Crystal record: Ta4Nb5 (P-3m1)

The starting structure is a guess, made by putting other elements into another crystal's structure, and relaxing or resizing it with learned potentials.

We optimised the atoms and lattice with plane-wave r2SCAN in our DFT code, keeping the symmetry. We then ran the hybrid HSE06 (our DFT code) on the result. For comparison we relaxed it with PBEsol (our DFT code) and the machine-learned potential PET-OMat-S.

Computing times, on virtual CPUs of a shared AMD EPYC server
Method | k-points | One run
r2SCAN (our DFT code) | 8×8×4 | 40 s on 1 CPU
r2SCAN (VASP) | 8×8×4 | not given
PBEsol (our DFT code) | 8×8×4 | 33 s on 1 CPU
r2SCAN+SOC (our DFT code) | 8×8×4 | 60 s on 2 CPUs
HSE06 (our DFT code) | 8×8×4 | 57 s on 8 CPUs
HISS (our DFT code) | 8×8×4 | 59 s on 8 CPUs
PET-OMat-S | n/a | under 1 s on 1 CPU
One run is the wall time to compute the 9-atom cell from scratch, at fixed geometry with those k-points, plus any analysis of its bands, orbitals and charges, which differs between methods.

HSE06 tends to make a metal's bands too wide and its moments too large, so a GGA is often nearer to measurement. The density of states is a broadened average over interpolated bands, and can be 20% or more from the value at the Fermi level itself.

{"space_group": "P-3m1 (No. 164)", "abc_angstrom": [4.677, 4.677, 8.558], "angles": [90, 90, 120], "sites": [["Nb", "1a", 0, 0, 0], ["Nb", "2d", 0.6667, 0.3333, 0.4491], ["Nb", "2d", 0.3333, 0.6667, 0.2196], ["Ta", "2c", 0, 0, 0.3316], ["Ta", "2d", 0.6667, 0.3333, 0.1147]]}

Property | r2SCAN | HSE06 | PBEsol | PET-OMat-S
Formation energy (eV/atom) | 0.001 | n/a | −0.004 | 0.002
Volume per atom (Å³) | 18.02 | n/a | 17.58 | 18.28
Bulk modulus (GPa) | n/a | n/a | 196 | 175
Density of states at E_F (states/eV per atom) | 1.32 | 1.13 | 1.38 | n/a
Highest phonon at Γ (cm⁻¹) | n/a | n/a | 202 | 186

It has no band gap in r2SCAN, and the states at the Fermi level are mainly Nb d and Ta d. It has none in HSE06 or HISS either.

At 0 K, PBEsol finds no imaginary vibration at the zone centre.